Relaxed surfaces of HfZr2N (C2221)

Miller indices refer to the conventional cell with roughly a = 5.6 Å, b = 9.8 Å, c = 5.2 Å. A slab's termination, or an adsorbate's site, needn't be the most stable one. Unless it was free, the lattice is the bulk crystal's, which may come from another functional.

A (201) slab (8 Hf, 8 N and 16 Zr atoms), relaxed in r2SCAN with the first 16 atoms held:
32
Lattice="7.6837 0 0 1.5705 7.5215 0 0 0 23.9621" pbc="T T F"
Zr 8.159 4.47 9.995
Zr 6.046 7.076 9.993
Hf 2.529 2.056 10.123
N 2.721 4.276 10.231
Hf 4.933 4.01 10.339
Zr 6.984 1.593 10.469
Zr 2.991 6.514 10.467
N 2.95 0.334 11.477
Zr 4.576 1.557 12.487
Zr 2.463 4.163 12.485
Hf 8.201 6.665 12.615
N 6.822 1.364 12.723
Hf 1.35 1.098 12.831
Zr 7.091 3.602 12.959
Zr 4.972 6.203 12.962
N 8.622 4.943 13.97
Zr 8.044 2.407 7.637
N 6.302 7.138 7.606
Zr 4.072 7.374 7.619
Hf 6.1 4.959 7.711
Zr 5.018 1.862 7.997
Zr 2.873 4.483 8.029
Hf 8.457 7.003 8.005
N 6.514 3.239 8.995
Zr 6.739 1.193 14.963
Hf 4.573 3.844 15.011
Zr 2.561 6.104 14.962
Hf 7.017 5.739 15.222
Zr 3.295 0.66 15.38
Zr 1.329 3.318 15.36
N 4.847 5.981 15.401
N 4.883 1.878 15.467

A (201) slab (8 Hf, 8 N and 16 Zr atoms), relaxed in r2SCAN with the first 16 atoms held:
32
Lattice="7.6837 0 0 1.5705 7.5215 0 0 0 23.9621" pbc="T T F"
Zr 8.044 2.407 6.387
N 6.302 7.138 6.356
Zr 4.072 7.374 6.369
Hf 6.1 4.959 6.461
Zr 5.018 1.862 6.747
Zr 2.873 4.483 6.779
Hf 8.457 7.003 6.755
N 6.514 3.239 7.745
Zr 8.159 4.47 8.745
Zr 6.046 7.076 8.743
Hf 2.529 2.056 8.873
N 2.721 4.276 8.981
Hf 4.933 4.01 9.089
Zr 6.984 1.593 9.219
Zr 2.991 6.514 9.217
N 2.95 0.334 10.227
Zr 2.498 4.164 11.227
Hf 8.217 6.679 11.303
Zr 4.538 1.54 11.372
N 6.81 1.396 11.499
Hf 1.38 1.12 11.606
Zr 7.099 3.648 11.665
Zr 4.93 6.189 11.672
N 8.613 4.983 12.666
Zr 6.765 1.204 13.688
Zr 2.538 6.123 13.696
Hf 4.554 3.891 13.763
Hf 6.992 5.792 13.913
N 4.855 1.873 13.951
Zr 3.244 0.685 14.12
Zr 1.293 3.374 14.099
N 4.828 6.015 14.138

A (201) slab (8 Hf, 8 N and 16 Zr atoms), relaxed in r2SCAN with the first 16 atoms held:
32
Lattice="7.6837 0 0 1.5705 7.5215 0 0 0 23.9621" pbc="T T F"
N 4.883 1.878 7.245
Zr 3.295 0.66 7.332
N 4.847 5.981 7.311
Zr 1.329 3.318 7.352
Hf 7.017 5.739 7.49
Zr 6.739 1.193 7.749
Hf 4.573 3.844 7.702
Zr 2.561 6.104 7.75
N 8.622 4.943 8.743
Zr 7.091 3.602 9.753
Zr 4.972 6.203 9.75
Hf 1.35 1.098 9.881
N 6.822 1.364 9.989
Hf 8.201 6.665 10.097
Zr 4.576 1.557 10.225
Zr 2.463 4.163 10.227
N 2.958 0.338 11.236
Zr 6.968 1.549 12.235
Zr 2.991 6.535 12.276
Hf 4.915 3.983 12.358
N 2.715 4.278 12.484
Hf 2.521 2.025 12.655
Zr 8.152 4.448 12.713
Zr 6.066 7.06 12.672
N 6.504 3.215 13.703
Zr 5.017 1.84 14.708
Zr 2.866 4.47 14.683
Hf 8.447 6.979 14.707
Hf 6.088 4.943 14.979
Zr 8.033 2.39 15.07
N 6.299 7.117 15.091
Zr 4.079 7.354 15.096

A (201) slab with O added as an adsorbate (8 Hf, 8 N, 1 O and 16 Zr atoms), relaxed in r2SCAN with the first 16 atoms held:
33
Lattice="7.6837 0 0 1.5705 7.5215 0 0 0 23.9621" pbc="T T F"
N 4.883 1.878 7.245
Zr 3.295 0.66 7.332
N 4.847 5.981 7.311
Zr 1.329 3.318 7.352
Hf 7.017 5.739 7.49
Zr 6.739 1.193 7.749
Hf 4.573 3.844 7.702
Zr 2.561 6.104 7.75
N 8.622 4.943 8.743
Zr 7.091 3.602 9.753
Zr 4.972 6.203 9.75
Hf 1.35 1.098 9.881
N 6.822 1.364 9.989
Hf 8.201 6.665 10.097
Zr 4.576 1.557 10.225
Zr 2.463 4.163 10.227
N 2.954 0.329 11.241
Zr 6.975 1.54 12.238
Hf 4.923 3.996 12.344
Zr 2.991 6.534 12.291
N 2.711 4.287 12.484
Hf 2.521 2.032 12.633
Zr 8.149 4.465 12.72
Zr 6.076 7.064 12.675
N 6.526 3.227 13.691
Zr 4.998 1.865 14.65
Zr 2.922 4.376 14.664
Hf 8.469 7.016 14.845
Hf 6.057 4.952 14.984
Zr 8.02 2.37 15.102
N 6.297 7.115 15.092
Zr 4.061 7.417 15.122
O 0.676 0.485 15.945

A (201) slab with O added as an adsorbate (8 Hf, 8 N, 1 O and 16 Zr atoms), relaxed in r2SCAN with the first 16 atoms held:
33
Lattice="7.6837 0 0 1.5705 7.5215 0 0 0 23.9621" pbc="T T F"
Zr 8.044 2.407 6.387
N 6.302 7.138 6.356
Zr 4.072 7.374 6.369
Hf 6.1 4.959 6.461
Zr 5.018 1.862 6.747
Zr 2.873 4.483 6.779
Hf 8.457 7.003 6.755
N 6.514 3.239 7.745
Zr 8.159 4.47 8.745
Zr 6.046 7.076 8.743
Hf 2.529 2.056 8.873
N 2.721 4.276 8.981
Hf 4.933 4.01 9.089
Zr 6.984 1.593 9.219
Zr 2.991 6.514 9.217
N 2.95 0.334 10.227
Zr 2.512 4.138 11.222
Zr 4.549 1.556 11.315
Hf 8.209 6.667 11.311
N 6.808 1.382 11.511
Hf 1.394 1.089 11.622
Zr 7.119 3.633 11.667
Zr 4.983 6.184 11.667
N 8.666 4.973 12.684
Zr 6.764 1.197 13.698
Zr 2.571 6.178 13.665
Hf 4.566 3.855 13.771
Hf 7.045 5.72 13.935
Zr 1.381 3.281 13.991
Zr 3.344 0.626 14.133
O 1.226 0.991 14.139
N 4.883 5.989 14.134
N 4.91 1.896 14.183
